Relaxed structures from a DFT study of the reaction GaCl3(g) + NH2* → NH(GaCl2)* + HCl(g) (exchange with a surface group; the two bonds swap partners) at a surface Ga atom on otherwise H-covered GaN(0001)

They can include metastable forms and reference structures, such as a clean host or a free molecule. Learned potentials proposed many of the starting structures, and made any amorphous part.

A slab (B3Cl3F9Ga49H19N49), relaxed in r2SCAN+rVV10 with the first 45 atoms held:
132
Lattice="11.0051 0 0 -5.5026 9.5307 0 0 0 27.5" pbc="T T F"
F 3.091 1.156 6
F 8.459 2.099 6
F -0.544 3.099 6
F -2.412 4.332 6
F 2.956 5.276 6
F 4.958 6.276 6
F 3.091 7.509 6
F -2.546 8.453 6
F -0.544 9.453 6
B 3.668 0 6.457
B -1.834 3.177 6.457
B 3.668 6.354 6.457
H 9.171 0 6.987
H 0.917 1.588 6.987
H 6.42 1.588 6.987
H 3.668 3.177 6.987
H 0.917 4.765 6.987
H 6.42 4.765 6.987
H -1.834 6.354 6.987
H -4.585 7.942 6.987
H 0.917 7.942 6.987
N 3.668 0 7.997
N 9.171 0 7.997
N 0.917 1.588 7.997
N 6.42 1.588 7.997
N -1.834 3.177 7.997
N 3.668 3.177 7.997
N 0.917 4.765 7.997
N 6.42 4.765 7.997
N -1.834 6.354 7.997
N 3.668 6.354 7.997
N -4.585 7.942 7.997
N 0.917 7.942 7.997
Ga 1.834 0 8.635
Ga 7.337 0 8.635
Ga -0.917 1.588 8.635
Ga 4.586 1.588 8.635
Ga 1.834 3.177 8.635
Ga 7.337 3.177 8.635
Ga -0.917 4.765 8.635
Ga 4.585 4.765 8.635
Ga -3.668 6.354 8.635
Ga 1.834 6.354 8.635
Ga -0.917 7.942 8.635
Ga 4.585 7.942 8.635
N 1.831 -0.001 10.577
N 7.334 0 10.566
N -0.914 1.585 10.579
N 4.587 1.592 10.578
N 1.836 3.175 10.568
N 7.332 3.175 10.581
N -0.916 4.771 10.58
N 4.587 4.76 10.582
N -3.667 6.355 10.566
N 1.829 6.355 10.58
N -0.915 7.939 10.576
N 4.589 7.947 10.58
Ga 9.167 0.001 11.222
Ga 0.92 1.584 11.228
Ga 6.416 1.586 11.23
Ga -1.833 3.177 11.221
Ga 3.669 3.172 11.229
Ga 0.917 4.763 11.22
Ga 6.423 4.768 11.222
Ga -1.834 6.359 11.231
Ga 3.668 6.355 11.219
Ga -4.581 7.944 11.229
Ga 0.912 7.945 11.229
Ga -1.834 9.529 11.225
N 9.161 0.001 13.156
N 0.924 1.586 13.164
N 6.416 1.581 13.167
N -1.834 3.177 13.186
N 3.665 3.169 13.171
N 0.919 4.758 13.157
N 6.425 4.774 13.16
N -1.838 6.361 13.167
N 3.669 6.356 13.185
N -4.576 7.942 13.163
N 0.912 7.951 13.164
N -1.834 9.529 13.177
Ga -0.902 1.562 13.797
Ga 4.59 1.583 13.825
Ga 1.828 3.172 13.836
Ga 7.309 3.175 13.796
Ga 4.601 4.745 13.785
Ga -0.906 4.793 13.798
Ga 1.801 6.358 13.79
Ga -0.914 7.938 13.839
Ga 4.605 7.973 13.793
Ga -3.672 9.528 13.835
Ga -3.665 6.359 13.852
Ga 1.832 9.529 13.853
N 1.808 6.35 15.747
N 4.594 7.969 15.749
N 7.333 0.001 15.764
N 4.593 1.594 15.779
N 10.095 1.565 15.755
N 1.83 3.172 15.76
N 7.317 3.184 15.754
N -0.899 4.782 15.76
N 4.598 4.752 15.761
N -3.666 6.356 15.765
N -0.91 7.931 15.777
N -3.683 9.527 15.77
Ga -1.831 3.175 16.035
Ga 3.663 6.37 16.014
Ga -1.841 9.522 16.299
Ga 3.651 3.164 16.38
Ga 0.919 1.585 16.507
Ga 6.439 1.57 16.512
Ga 0.926 4.752 16.494
Ga 6.448 4.793 16.499
Ga -1.849 6.36 16.519
Ga -4.578 7.93 16.518
Ga 0.922 7.961 16.52
Ga 3.639 9.529 16.519
H 9.186 0.001 18.064
H 0.911 1.631 18.052
H 6.432 1.648 18.056
H 6.369 4.734 18.053
H 0.968 4.764 18.051
H -1.831 6.295 18.065
H 0.98 7.894 18.063
H 6.358 7.909 18.063
N 3.659 3.339 18.361
H 2.838 3.903 18.597
H 4.479 3.907 18.592
Cl -1.819 9.441 18.635
Ga 3.665 1.936 19.734
Cl 1.843 2.038 20.831
Cl 5.486 2.061 20.831

A slab (B3Cl2F9Ga49H18N49), relaxed in r2SCAN+rVV10 with the first 45 atoms held:
130
Lattice="11.0051 0 0 -5.5026 9.5307 0 0 0 27.5" pbc="T T F"
F 3.091 1.156 6
F 8.459 2.099 6
F -0.544 3.099 6
F -2.412 4.332 6
F 2.956 5.276 6
F 4.958 6.276 6
F 3.091 7.509 6
F -2.546 8.453 6
F -0.544 9.453 6
B 3.668 0 6.457
B -1.834 3.177 6.457
B 3.668 6.354 6.457
H 9.171 0 6.987
H 0.917 1.588 6.987
H 6.42 1.588 6.987
H 3.668 3.177 6.987
H 0.917 4.765 6.987
H 6.42 4.765 6.987
H -1.834 6.354 6.987
H -4.585 7.942 6.987
H 0.917 7.942 6.987
N 3.668 0 7.997
N 9.171 0 7.997
N 0.917 1.588 7.997
N 6.42 1.588 7.997
N -1.834 3.177 7.997
N 3.668 3.177 7.997
N 0.917 4.765 7.997
N 6.42 4.765 7.997
N -1.834 6.354 7.997
N 3.668 6.354 7.997
N -4.585 7.942 7.997
N 0.917 7.942 7.997
Ga 1.834 0 8.635
Ga 7.337 0 8.635
Ga -0.917 1.588 8.635
Ga 4.586 1.588 8.635
Ga 1.834 3.177 8.635
Ga 7.337 3.177 8.635
Ga -0.917 4.765 8.635
Ga 4.585 4.765 8.635
Ga -3.668 6.354 8.635
Ga 1.834 6.354 8.635
Ga -0.917 7.942 8.635
Ga 4.585 7.942 8.635
N 1.829 0 10.576
N 7.335 0.001 10.567
N -0.913 1.585 10.581
N 4.587 1.592 10.579
N 1.835 3.175 10.566
N 7.332 3.175 10.582
N -0.916 4.77 10.58
N 4.588 4.761 10.581
N -3.668 6.356 10.566
N 1.829 6.354 10.579
N -0.915 7.938 10.575
N 4.589 7.947 10.579
Ga 9.17 0.001 11.221
Ga 0.922 1.585 11.231
Ga 6.416 1.587 11.23
Ga -1.833 3.177 11.222
Ga 3.667 3.175 11.229
Ga 0.918 4.762 11.222
Ga 6.422 4.769 11.222
Ga -1.834 6.357 11.229
Ga 3.669 6.356 11.22
Ga -4.582 7.945 11.231
Ga 0.913 7.943 11.226
Ga -1.836 9.528 11.222
N 9.164 0.001 13.158
N 0.926 1.587 13.167
N 6.414 1.581 13.173
N -1.834 3.177 13.189
N 3.662 3.175 13.168
N 0.92 4.757 13.157
N 6.427 4.774 13.16
N -1.838 6.36 13.163
N 3.67 6.358 13.183
N -4.577 7.944 13.167
N 0.914 7.947 13.161
N -1.838 9.524 13.171
Ga 1.83 -0.001 13.843
Ga -0.898 1.562 13.8
Ga 4.572 1.585 13.81
Ga 7.311 3.18 13.789
Ga 4.602 4.746 13.792
Ga -0.903 4.795 13.8
Ga 1.804 6.352 13.793
Ga -0.914 7.935 13.834
Ga 4.606 7.971 13.8
Ga 1.835 9.521 13.836
Ga 1.829 3.174 13.852
Ga -3.664 6.361 13.853
N 1.813 6.346 15.747
N 1.825 0 15.781
N 4.574 1.591 15.758
N 10.099 1.565 15.755
N 1.831 3.176 15.768
N 7.316 3.18 15.774
N -0.901 4.782 15.757
N 4.609 4.765 15.753
N -3.665 6.358 15.762
N -0.902 7.922 15.767
N 4.593 7.975 15.76
N 1.834 9.522 15.764
Ga -1.819 3.175 16.036
Ga 3.667 6.368 16.025
Ga 6.412 1.564 16.349
Ga -1.837 9.507 16.304
Ga 9.155 0.006 16.521
Ga 0.934 1.597 16.534
Ga 3.65 3.191 16.452
Ga 0.93 4.744 16.518
Ga 6.435 4.808 16.524
Ga -1.849 6.356 16.516
Ga -4.571 7.932 16.521
Ga 0.92 7.938 16.516
H 6.316 1.571 18.025
H 9.145 0.031 18.069
H 0.841 1.595 18.074
H 0.926 4.792 18.064
H 6.471 4.755 18.071
H -1.828 6.302 18.061
H 1.009 7.908 18.059
H 6.378 7.914 18.067
N 3.814 3.124 18.3
Cl -1.676 9.432 18.626
H 3.703 3.978 18.832
Ga 4.921 1.916 19.052
Cl 5.745 1.831 20.997
